Relaxed structures: Fm-3m BaF2(110) on R-3m CuInO2(01-12)

3 cells of BaF2(110) on 4 of CuInO2(01-12), with [001] along [01-1-1]; the film is strained by +1.1% and −1.0% in the plane and +0.1% along its normal. The learned potential PET-MAD placed the film on the substrate, for up to three pairs of terminations. DFT then relaxed up to 6 Å on each side of the interface, with the rest of the substrate held and the rest of the film rigid, and the same atoms of each slab alone.

The interface (27 Ba, 36 Cu, 54 F, 36 In and 72 O atoms), relaxed in r2SCAN+rVV10:
225
Lattice="0 6.0915 0 -13.1971 0 0 0 0 56" pbc="T T F"
O -9.898 0.641 6.963
O -6.599 0.641 6.963
O -3.299 0.641 6.963
O 0 0.641 6.963
In -11.548 1.771 7.564
In -8.248 1.771 7.564
In -4.949 1.771 7.564
In -1.65 1.771 7.564
Cu -9.897 5.005 7.559
Cu -6.598 5.005 7.559
Cu -3.299 5.005 7.559
Cu 0.001 5.005 7.559
O -9.897 3.211 7.986
O -6.598 3.211 7.986
O -3.299 3.211 7.986
O 0.001 3.211 7.986
O -11.548 1.597 9.711
O -8.248 1.597 9.711
O -4.949 1.597 9.711
O -1.65 1.597 9.711
In -9.898 2.924 10.175
In -6.599 2.924 10.175
In -3.3 2.924 10.175
In 0 2.924 10.175
Cu -11.545 5.954 10.275
Cu -8.246 5.954 10.275
Cu -4.947 5.954 10.275
Cu -1.647 5.954 10.275
O -11.548 4.205 10.769
O -8.248 4.205 10.769
O -4.949 4.205 10.769
O -1.65 4.205 10.769
O -9.898 2.47 12.322
O -6.599 2.47 12.322
O -3.299 2.47 12.322
O 0 2.47 12.322
Cu -9.898 0.731 12.895
Cu -6.599 0.731 12.895
Cu -3.299 0.731 12.895
Cu 0 0.731 12.895
In -11.547 3.776 12.895
In -8.248 3.776 12.895
In -4.949 3.776 12.895
In -1.65 3.776 12.895
O -9.898 5.083 13.467
O -6.599 5.083 13.467
O -3.299 5.083 13.467
O 0 5.083 13.467
O -11.547 3.364 15.036
O -8.248 3.364 15.036
O -4.949 3.364 15.036
O -1.65 3.364 15.036
Cu -11.547 1.624 15.609
Cu -8.248 1.624 15.609
Cu -4.949 1.624 15.609
Cu -1.65 1.624 15.609
In -9.898 4.67 15.609
In -6.599 4.67 15.609
In -3.299 4.67 15.609
In 0 4.67 15.609
O -11.547 5.976 16.181
O -8.248 5.976 16.181
O -4.949 5.976 16.181
O -1.65 5.976 16.181
O -9.898 4.257 17.75
O -6.599 4.257 17.75
O -3.299 4.257 17.75
O 0 4.257 17.75
Cu -9.898 2.518 18.323
Cu -6.599 2.518 18.323
Cu -3.299 2.518 18.323
Cu 0 2.518 18.323
In -11.547 5.563 18.323
In -8.248 5.563 18.323
In -4.949 5.563 18.323
In -1.65 5.563 18.323
O -9.898 0.778 18.895
O -6.599 0.778 18.895
O -3.299 0.778 18.895
O 0 0.778 18.895
O -11.547 5.151 20.464
O -8.248 5.151 20.464
O -4.949 5.151 20.464
O -1.65 5.151 20.464
In -9.898 0.365 21.037
In -6.599 0.365 21.037
In -3.299 0.365 21.037
In 0 0.365 21.037
Cu -11.547 3.411 21.037
Cu -8.248 3.411 21.037
Cu -4.949 3.411 21.037
Cu -1.65 3.411 21.037
O -11.547 1.672 21.609
O -8.248 1.672 21.609
O -4.949 1.672 21.609
O -1.65 1.672 21.609
O -9.898 6.044 23.178
O -6.599 6.044 23.178
O -3.299 6.044 23.178
O 0 6.044 23.178
In -11.547 1.259 23.75
In -8.248 1.259 23.75
In -4.949 1.259 23.75
In -1.65 1.259 23.75
Cu -9.898 4.304 23.75
Cu -6.599 4.304 23.75
Cu -3.299 4.304 23.75
Cu 0 4.304 23.75
O -9.898 2.565 24.323
O -6.599 2.565 24.323
O -3.299 2.565 24.323
O 0 2.565 24.323
O -11.532 0.837 25.887
O -8.247 0.844 25.891
O -4.962 0.838 25.886
O -1.649 0.857 25.874
In -13.173 2.141 26.437
In -3.321 2.14 26.437
Cu -1.648 5.206 26.375
In -9.887 2.178 26.486
In -6.607 2.178 26.485
Cu -11.538 5.203 26.505
Cu -8.247 5.211 26.534
Cu -4.956 5.203 26.504
O -1.648 3.461 26.883
O -11.567 3.45 27.038
O -4.926 3.451 27.037
O -8.247 3.455 27.069
O -9.92 1.653 28.593
O -6.572 1.655 28.592
O -3.238 1.735 28.584
O -0.058 1.733 28.584
Cu -9.864 5.892 28.687
Cu -6.63 5.894 28.689
Cu -3.283 6.015 28.896
Cu -0.009 6.012 28.89
In -1.648 3.191 28.977
In -11.571 3.038 29.222
In -4.921 3.041 29.221
In -8.245 2.983 29.295
O -9.914 4.276 29.602
O -6.577 4.278 29.601
O -3.249 4.355 29.679
O -0.044 4.354 29.677
F -8.241 1.873 31.154
F -11.801 2.225 31.176
F -4.689 2.234 31.178
Ba -1.634 5.822 31.71
Ba -10.393 6.055 31.714
Ba -6.072 6.051 31.713
F -8.233 4.929 32.103
F -12.619 5.494 32.698
F -3.846 5.504 32.706
F -1.633 1.484 33.533
F -6.096 1.45 33.807
F -10.371 1.451 33.808
Ba -12.559 2.982 33.761
Ba -8.233 2.986 33.79
Ba -3.907 2.981 33.76
F -1.635 4.287 33.772
F -10.389 4.419 33.842
F -6.076 4.418 33.841
F -12.658 1.438 35.896
F -3.807 1.438 35.895
F -12.645 4.463 35.94
F -3.82 4.462 35.94
Ba -1.634 5.986 35.875
F -8.232 1.41 35.955
F -8.232 4.482 35.965
Ba -10.44 5.988 35.952
Ba -6.024 5.988 35.952
F -10.432 1.423 38.114
F -6.033 1.423 38.114
F -1.633 1.423 38.114
Ba -12.631 2.94 38.114
Ba -8.232 2.94 38.114
Ba -3.833 2.94 38.114
F -10.432 4.457 38.114
F -6.033 4.457 38.114
F -1.634 4.457 38.114
F -12.631 1.411 40.293
F -8.232 1.411 40.293
F -3.833 1.411 40.293
F -12.631 4.469 40.293
F -8.232 4.469 40.293
F -3.833 4.469 40.293
Ba -10.432 5.986 40.293
Ba -6.033 5.986 40.293
Ba -1.633 5.986 40.293
F -10.432 1.423 42.472
F -6.033 1.423 42.472
F -1.633 1.423 42.472
Ba -12.631 2.94 42.472
Ba -8.232 2.94 42.472
Ba -3.833 2.94 42.472
F -10.432 4.457 42.472
F -6.033 4.457 42.472
F -1.634 4.457 42.472
Ba -10.433 5.986 44.64
Ba -6.035 5.986 44.64
Ba -1.635 5.986 44.64
F -12.632 1.417 44.671
F -8.233 1.417 44.671
F -3.834 1.417 44.671
F -12.63 4.463 44.671
F -8.231 4.463 44.671
F -3.832 4.463 44.671
F -10.432 1.413 46.837
F -6.033 1.413 46.837
F -1.634 1.413 46.837
F -10.433 4.469 46.839
F -6.034 4.469 46.839
F -1.635 4.469 46.839
Ba -12.634 2.941 46.912
Ba -8.235 2.941 46.912
Ba -3.836 2.941 46.912
Ba -10.433 5.986 48.894
Ba -6.034 5.986 48.894
Ba -1.635 5.986 48.894
F -12.631 1.3 48.965
F -8.232 1.3 48.965
F -3.833 1.3 48.965
F -12.631 4.578 48.975
F -8.232 4.578 48.975
F -3.833 4.578 48.975

The strained slab of Fm-3m BaF2(110) alone (27 Ba and 54 F atoms), relaxed in r2SCAN+rVV10:
81
Lattice="0 6.0915 0 -13.1971 0 0 0 0 30.72" pbc="T T F"
F -12.623 1.323 6.699
F -8.224 1.324 6.699
F -3.825 1.322 6.699
F -12.622 4.575 6.696
F -8.224 4.575 6.696
F -3.825 4.573 6.695
Ba -10.424 5.996 6.758
Ba -6.025 5.995 6.758
Ba -1.626 5.994 6.758
F -10.423 1.421 8.82
F -6.024 1.42 8.82
F -1.625 1.42 8.82
Ba -12.623 2.95 8.754
Ba -3.825 2.95 8.754
Ba -8.224 2.95 8.754
F -10.423 4.48 8.82
F -6.024 4.479 8.819
F -1.625 4.479 8.819
F -12.622 1.425 10.991
F -8.223 1.425 10.991
F -3.824 1.425 10.991
F -12.622 4.475 10.991
F -8.223 4.475 10.991
F -3.824 4.475 10.99
Ba -10.423 5.996 11.018
Ba -6.024 5.996 11.018
Ba -1.625 5.996 11.018
F -10.422 1.433 13.183
F -6.023 1.433 13.183
F -1.624 1.433 13.183
Ba -12.621 2.95 13.183
Ba -8.222 2.95 13.183
Ba -3.823 2.95 13.183
F -10.422 4.467 13.182
F -6.023 4.467 13.182
F -1.624 4.467 13.182
F -12.621 1.421 15.362
F -8.223 1.421 15.362
F -3.823 1.421 15.362
F -12.621 4.478 15.362
F -8.222 4.478 15.362
F -3.823 4.478 15.362
Ba -10.422 5.995 15.362
Ba -6.023 5.995 15.362
Ba -1.624 5.995 15.362
F -10.422 1.433 17.541
F -6.023 1.433 17.541
F -1.624 1.433 17.541
Ba -12.621 2.95 17.541
Ba -8.222 2.95 17.541
Ba -3.823 2.95 17.541
F -10.422 4.467 17.541
F -6.023 4.467 17.541
F -1.624 4.467 17.541
F -12.623 1.427 19.74
F -8.223 1.427 19.74
F -3.824 1.427 19.74
F -12.621 4.473 19.74
F -8.222 4.473 19.74
F -3.823 4.473 19.74
Ba -10.424 5.996 19.709
Ba -6.025 5.996 19.709
Ba -1.626 5.996 19.709
F -10.422 1.422 21.906
F -6.023 1.422 21.906
F -1.624 1.422 21.906
F -10.424 4.479 21.907
F -6.025 4.479 21.907
F -1.625 4.479 21.907
Ba -12.624 2.951 21.98
Ba -8.225 2.951 21.98
Ba -3.826 2.951 21.98
F -12.622 1.31 24.034
F -8.223 1.31 24.034
F -3.824 1.31 24.034
F -12.621 4.588 24.044
F -8.222 4.588 24.044
F -3.823 4.588 24.044
Ba -10.424 5.996 23.963
Ba -6.025 5.996 23.963
Ba -1.626 5.996 23.963
